Relaxed structures from a DFT study of CH3CCH2 adsorbed on Al-terminated RuAl(100)

They can include metastable forms and reference structures, such as a clean host or a free molecule. Learned potentials proposed many of the starting structures, and made any amorphous part.

A slab (Al48C3H5Ru36), relaxed in rev-vdW-DF2 with the first 48 atoms held:
92
Lattice="10.7907 0 0 -4.1503 9.9606 0 0 0 25" pbc="T T F"
Al 0 0 6
Al 4.15 0.83 6
Al 8.3 1.66 6
Al 1.66 2.49 6
Al 5.81 3.32 6
Al -0.83 4.15 6
Al 3.32 4.98 6
Al 7.471 5.81 6
Al 0.83 6.64 6
Al 4.98 7.471 6
Al -1.66 8.3 6
Al 2.49 9.131 6
Ru 2.075 0.415 7.496
Ru 6.225 1.245 7.496
Ru -0.415 2.075 7.496
Ru 3.735 2.905 7.496
Ru 7.886 3.735 7.496
Ru 1.245 4.565 7.496
Ru 5.395 5.395 7.496
Ru -1.245 6.225 7.496
Ru 2.905 7.056 7.496
Ru 7.055 7.886 7.496
Ru 0.415 8.716 7.496
Ru 4.565 9.546 7.496
Al 0 0 8.993
Al 4.15 0.83 8.993
Al 8.3 1.66 8.993
Al 1.66 2.49 8.993
Al 5.81 3.32 8.993
Al -0.83 4.15 8.993
Al 3.32 4.98 8.993
Al 7.471 5.81 8.993
Al 0.83 6.64 8.993
Al 4.98 7.471 8.993
Al -1.66 8.3 8.993
Al 2.49 9.131 8.993
Ru 2.075 0.415 10.489
Ru 6.225 1.245 10.489
Ru -0.415 2.075 10.489
Ru 3.735 2.905 10.489
Ru 7.886 3.735 10.489
Ru 1.245 4.565 10.489
Ru 5.395 5.395 10.489
Ru -1.245 6.225 10.489
Ru 2.905 7.056 10.489
Ru 7.055 7.886 10.489
Ru 0.415 8.716 10.489
Ru 4.565 9.546 10.489
Al 4.162 0.833 11.973
Al 8.299 1.66 11.99
Al 1.652 2.487 11.971
Al 5.809 3.319 11.972
Al -0.833 4.147 11.971
Al 3.32 4.98 11.967
Al 7.471 5.803 11.973
Al 0.829 6.64 11.967
Al 4.98 7.481 11.973
Al -1.662 8.299 11.969
Al 2.493 9.136 11.973
Al -4.149 9.958 11.972
Ru 2.084 0.413 13.528
Ru 6.253 1.254 13.545
Ru -0.436 2.067 13.53
Ru 3.727 2.906 13.527
Ru 7.886 3.714 13.53
Ru 1.242 4.567 13.527
Ru 5.389 5.404 13.527
Ru -1.244 6.224 13.529
Ru 2.903 7.055 13.524
Ru 7.059 7.879 13.534
Ru 0.416 8.713 13.524
Ru 4.563 9.57 13.537
Al -0.001 0.003 14.791
Al 4.175 0.836 14.786
Al 1.636 2.484 14.782
Al 5.811 3.324 14.787
Al -0.839 4.136 14.791
Al 3.318 4.98 14.796
Al 7.473 5.783 14.789
Al 0.83 6.641 14.797
Al 4.974 7.496 14.789
Al -1.658 8.3 14.798
Al 2.496 9.138 14.79
Al 8.32 1.671 15.078
C 8.384 1.783 17.092
H -0.271 1.791 17.262
H 6.472 2.705 17.541
H 6.472 0.953 17.693
C 9.547 1.823 17.769
C 7.095 1.848 17.871
H 9.592 1.891 18.865
H 7.252 1.951 18.958

A slab (Al48C3H5Ru36), relaxed in rev-vdW-DF2 with the first 48 atoms held:
92
Lattice="10.7907 0 0 -4.1503 9.9606 0 0 0 25" pbc="T T F"
Al 0 0 6
Al 4.15 0.83 6
Al 8.3 1.66 6
Al 1.66 2.49 6
Al 5.81 3.32 6
Al -0.83 4.15 6
Al 3.32 4.98 6
Al 7.471 5.81 6
Al 0.83 6.64 6
Al 4.98 7.471 6
Al -1.66 8.3 6
Al 2.49 9.131 6
Ru 2.075 0.415 7.496
Ru 6.225 1.245 7.496
Ru -0.415 2.075 7.496
Ru 3.735 2.905 7.496
Ru 7.886 3.735 7.496
Ru 1.245 4.565 7.496
Ru 5.395 5.395 7.496
Ru -1.245 6.225 7.496
Ru 2.905 7.056 7.496
Ru 7.055 7.886 7.496
Ru 0.415 8.716 7.496
Ru 4.565 9.546 7.496
Al 0 0 8.993
Al 4.15 0.83 8.993
Al 8.3 1.66 8.993
Al 1.66 2.49 8.993
Al 5.81 3.32 8.993
Al -0.83 4.15 8.993
Al 3.32 4.98 8.993
Al 7.471 5.81 8.993
Al 0.83 6.64 8.993
Al 4.98 7.471 8.993
Al -1.66 8.3 8.993
Al 2.49 9.131 8.993
Ru 2.075 0.415 10.489
Ru 6.225 1.245 10.489
Ru -0.415 2.075 10.489
Ru 3.735 2.905 10.489
Ru 7.886 3.735 10.489
Ru 1.245 4.565 10.489
Ru 5.395 5.395 10.489
Ru -1.245 6.225 10.489
Ru 2.905 7.056 10.489
Ru 7.055 7.886 10.489
Ru 0.415 8.716 10.489
Ru 4.565 9.546 10.489
Al 4.149 0.822 11.971
Al 8.301 1.659 11.966
Al 1.659 2.501 11.974
Al 5.809 3.321 11.967
Al -0.825 4.154 11.971
Al 3.32 4.98 11.973
Al 7.478 5.815 11.973
Al 0.831 6.639 11.99
Al 4.973 7.467 11.975
Al -1.662 8.301 11.973
Al 2.49 9.126 11.971
Al -4.149 9.958 11.968
Ru 2.071 0.421 13.532
Ru 6.228 1.246 13.524
Ru -0.417 2.074 13.524
Ru 3.739 2.899 13.527
Ru 7.885 3.732 13.522
Ru 1.242 4.593 13.545
Ru 5.404 5.394 13.53
Ru -1.224 6.23 13.53
Ru 2.882 7.048 13.536
Ru 7.05 7.886 13.536
Ru 0.419 8.694 13.53
Ru 4.565 9.546 13.527
Al -0.001 0.002 14.799
Al 4.155 0.806 14.782
Al 8.301 1.66 14.796
Al 1.655 2.515 14.786
Al 5.811 3.318 14.796
Al -0.828 4.156 14.786
Al 3.32 4.982 14.792
Al 7.497 5.814 14.789
Al 4.955 7.464 14.789
Al -1.651 8.296 14.793
Al 2.484 9.123 14.789
Al 0.821 6.661 15.078
C 0.73 6.73 17.093
H 0.662 8.865 17.254
H -0.131 4.796 17.569
H 1.622 4.843 17.687
C 0.665 7.894 17.766
C 0.713 5.443 17.879
H 0.608 7.942 18.863
H 0.629 5.603 18.968

A slab (Al48C3H5Ru36), relaxed in rev-vdW-DF2 with the first 48 atoms held:
92
Lattice="10.7907 0 0 -4.1503 9.9606 0 0 0 25" pbc="T T F"
Al 0 0 6
Al 4.15 0.83 6
Al 8.3 1.66 6
Al 1.66 2.49 6
Al 5.81 3.32 6
Al -0.83 4.15 6
Al 3.32 4.98 6
Al 7.471 5.81 6
Al 0.83 6.64 6
Al 4.98 7.471 6
Al -1.66 8.3 6
Al 2.49 9.131 6
Ru 2.075 0.415 7.496
Ru 6.225 1.245 7.496
Ru -0.415 2.075 7.496
Ru 3.735 2.905 7.496
Ru 7.886 3.735 7.496
Ru 1.245 4.565 7.496
Ru 5.395 5.395 7.496
Ru -1.245 6.225 7.496
Ru 2.905 7.056 7.496
Ru 7.055 7.886 7.496
Ru 0.415 8.716 7.496
Ru 4.565 9.546 7.496
Al 0 0 8.993
Al 4.15 0.83 8.993
Al 8.3 1.66 8.993
Al 1.66 2.49 8.993
Al 5.81 3.32 8.993
Al -0.83 4.15 8.993
Al 3.32 4.98 8.993
Al 7.471 5.81 8.993
Al 0.83 6.64 8.993
Al 4.98 7.471 8.993
Al -1.66 8.3 8.993
Al 2.49 9.131 8.993
Ru 2.075 0.415 10.489
Ru 6.225 1.245 10.489
Ru -0.415 2.075 10.489
Ru 3.735 2.905 10.489
Ru 7.886 3.735 10.489
Ru 1.245 4.565 10.489
Ru 5.395 5.395 10.489
Ru -1.245 6.225 10.489
Ru 2.905 7.056 10.489
Ru 7.055 7.886 10.489
Ru 0.415 8.716 10.489
Ru 4.565 9.546 10.489
Al 4.15 0.822 11.975
Al 8.299 1.66 11.966
Al 1.661 2.499 11.973
Al 5.808 3.321 11.968
Al -0.829 4.156 11.971
Al 3.321 4.979 11.973
Al 7.481 5.814 11.974
Al 0.829 6.64 11.99
Al 4.973 7.466 11.971
Al -1.66 8.3 11.973
Al 2.486 9.128 11.971
Al -4.149 9.96 11.967
Ru 2.071 0.422 13.53
Ru 6.226 1.245 13.527
Ru -0.417 2.073 13.522
Ru 3.738 2.9 13.536
Ru 7.885 3.733 13.523
Ru 1.242 4.586 13.53
Ru 5.402 5.394 13.532
Ru -1.218 6.234 13.545
Ru 2.883 7.05 13.53
Ru 7.048 7.887 13.527
Ru 0.417 8.692 13.537
Ru 4.565 9.548 13.523
Al 10.789 0 14.796
Al 4.154 0.805 14.789
Al 8.3 1.66 14.796
Al 1.653 2.516 14.789
Al 5.812 3.32 14.799
Al -0.825 4.154 14.785
Al 3.312 4.987 14.793
Al 7.495 5.815 14.786
Al 4.956 7.466 14.782
Al -1.658 8.301 14.792
Al 2.486 9.123 14.788
Al 0.852 6.64 15.078
C 0.948 6.578 17.093
H 2.927 7.381 17.26
H -0.472 5.005 17.559
H -1.139 6.628 17.683
C 2.037 6.989 17.769
C -0.223 6.039 17.875
H 2.102 6.955 18.866
H -0.044 6.021 18.963

A slab (Al48C3H5Ru36), relaxed in rev-vdW-DF2 with the first 48 atoms held:
92
Lattice="10.7907 0 0 -4.1503 9.9606 0 0 0 25" pbc="T T F"
Al 0 0 6
Al 4.15 0.83 6
Al 8.3 1.66 6
Al 1.66 2.49 6
Al 5.81 3.32 6
Al -0.83 4.15 6
Al 3.32 4.98 6
Al 7.471 5.81 6
Al 0.83 6.64 6
Al 4.98 7.471 6
Al -1.66 8.3 6
Al 2.49 9.131 6
Ru 2.075 0.415 7.496
Ru 6.225 1.245 7.496
Ru -0.415 2.075 7.496
Ru 3.735 2.905 7.496
Ru 7.886 3.735 7.496
Ru 1.245 4.565 7.496
Ru 5.395 5.395 7.496
Ru -1.245 6.225 7.496
Ru 2.905 7.056 7.496
Ru 7.055 7.886 7.496
Ru 0.415 8.716 7.496
Ru 4.565 9.546 7.496
Al 0 0 8.993
Al 4.15 0.83 8.993
Al 8.3 1.66 8.993
Al 1.66 2.49 8.993
Al 5.81 3.32 8.993
Al -0.83 4.15 8.993
Al 3.32 4.98 8.993
Al 7.471 5.81 8.993
Al 0.83 6.64 8.993
Al 4.98 7.471 8.993
Al -1.66 8.3 8.993
Al 2.49 9.131 8.993
Ru 2.075 0.415 10.489
Ru 6.225 1.245 10.489
Ru -0.415 2.075 10.489
Ru 3.735 2.905 10.489
Ru 7.886 3.735 10.489
Ru 1.245 4.565 10.489
Ru 5.395 5.395 10.489
Ru -1.245 6.225 10.489
Ru 2.905 7.056 10.489
Ru 7.055 7.886 10.489
Ru 0.415 8.716 10.489
Ru 4.565 9.546 10.489
Al 10.789 0 11.966
Al 4.152 0.839 11.973
Al 8.298 1.66 11.968
Al 1.661 2.496 11.971
Al 5.812 3.319 11.973
Al -0.82 4.154 11.974
Al 3.319 4.98 11.99
Al 7.463 5.806 11.971
Al 0.83 6.64 11.973
Al 4.976 7.468 11.971
Al -1.659 8.3 11.967
Al 2.49 9.122 11.975
Ru 2.073 0.413 13.522
Ru 6.228 1.24 13.536
Ru -0.416 2.073 13.523
Ru 3.732 2.926 13.53
Ru 7.892 3.733 13.532
Ru 1.272 4.574 13.545
Ru 5.373 5.39 13.53
Ru -1.252 6.227 13.527
Ru 2.907 7.032 13.536
Ru 7.055 7.888 13.524
Ru 0.41 8.723 13.53
Ru 4.566 9.546 13.527
Al 0 0 14.796
Al 4.143 0.856 14.789
Al 8.303 1.66 14.799
Al 1.665 2.494 14.786
Al 5.802 3.327 14.793
Al -0.805 4.155 14.786
Al 7.447 5.806 14.782
Al 0.832 6.641 14.791
Al 4.975 7.462 14.789
Al -1.662 8.3 14.796
Al 2.493 9.105 14.789
Al 3.342 4.98 15.078
C 3.441 4.92 17.094
H 5.44 5.67 17.259
H 1.977 3.389 17.557
H 1.357 5.029 17.69
C 4.541 5.301 17.769
C 2.256 4.413 17.876
H 4.606 5.264 18.866
H 2.437 4.388 18.965

A slab (Al48C3H5Ru36), relaxed in rev-vdW-DF2 with the first 48 atoms held:
92
Lattice="10.7907 0 0 -4.1503 9.9606 0 0 0 25" pbc="T T F"
Al 0 0 6
Al 4.15 0.83 6
Al 8.3 1.66 6
Al 1.66 2.49 6
Al 5.81 3.32 6
Al -0.83 4.15 6
Al 3.32 4.98 6
Al 7.471 5.81 6
Al 0.83 6.64 6
Al 4.98 7.471 6
Al -1.66 8.3 6
Al 2.49 9.131 6
Ru 2.075 0.415 7.496
Ru 6.225 1.245 7.496
Ru -0.415 2.075 7.496
Ru 3.735 2.905 7.496
Ru 7.886 3.735 7.496
Ru 1.245 4.565 7.496
Ru 5.395 5.395 7.496
Ru -1.245 6.225 7.496
Ru 2.905 7.056 7.496
Ru 7.055 7.886 7.496
Ru 0.415 8.716 7.496
Ru 4.565 9.546 7.496
Al 0 0 8.993
Al 4.15 0.83 8.993
Al 8.3 1.66 8.993
Al 1.66 2.49 8.993
Al 5.81 3.32 8.993
Al -0.83 4.15 8.993
Al 3.32 4.98 8.993
Al 7.471 5.81 8.993
Al 0.83 6.64 8.993
Al 4.98 7.471 8.993
Al -1.66 8.3 8.993
Al 2.49 9.131 8.993
Ru 2.075 0.415 10.489
Ru 6.225 1.245 10.489
Ru -0.415 2.075 10.489
Ru 3.735 2.905 10.489
Ru 7.886 3.735 10.489
Ru 1.245 4.565 10.489
Ru 5.395 5.395 10.489
Ru -1.245 6.225 10.489
Ru 2.905 7.056 10.489
Ru 7.055 7.886 10.489
Ru 0.415 8.716 10.489
Ru 4.565 9.546 10.489
Al 10.789 -0.001 11.99
Al 4.142 0.827 11.971
Al 8.299 1.659 11.972
Al 1.657 2.487 11.971
Al 5.81 3.32 11.967
Al -0.83 4.143 11.973
Al 3.319 4.98 11.967
Al 7.47 5.821 11.974
Al 0.829 6.639 11.969
Al 4.983 7.476 11.973
Al -1.659 8.298 11.972
Al 2.502 9.134 11.973
Ru 2.054 0.406 13.529
Ru 6.217 1.246 13.527
Ru -0.415 2.054 13.529
Ru 3.732 2.907 13.527
Ru 7.879 3.744 13.527
Ru 1.246 4.564 13.529
Ru 5.393 5.395 13.525
Ru -1.242 6.219 13.534
Ru 2.906 7.053 13.524
Ru 7.053 7.91 13.537
Ru 0.424 8.713 13.528
Ru 4.592 9.554 13.545
Al 4.126 0.824 14.782
Al 8.301 1.664 14.787
Al 1.651 2.475 14.792
Al 5.808 3.32 14.796
Al -0.828 4.123 14.789
Al 3.32 4.981 14.797
Al 7.465 5.836 14.789
Al 0.832 6.64 14.798
Al 4.986 7.478 14.791
Al -1.66 8.303 14.791
Al 2.515 9.136 14.786
Al 0.018 0.011 15.077
C 0.078 0.14 17.091
H 2.211 0.067 17.271
H 8.987 1.137 17.511
H 4.776 9.349 17.702
C 1.238 0.145 17.773
C 9.579 0.266 17.862
H 1.281 0.228 18.869
H 9.735 0.388 18.948
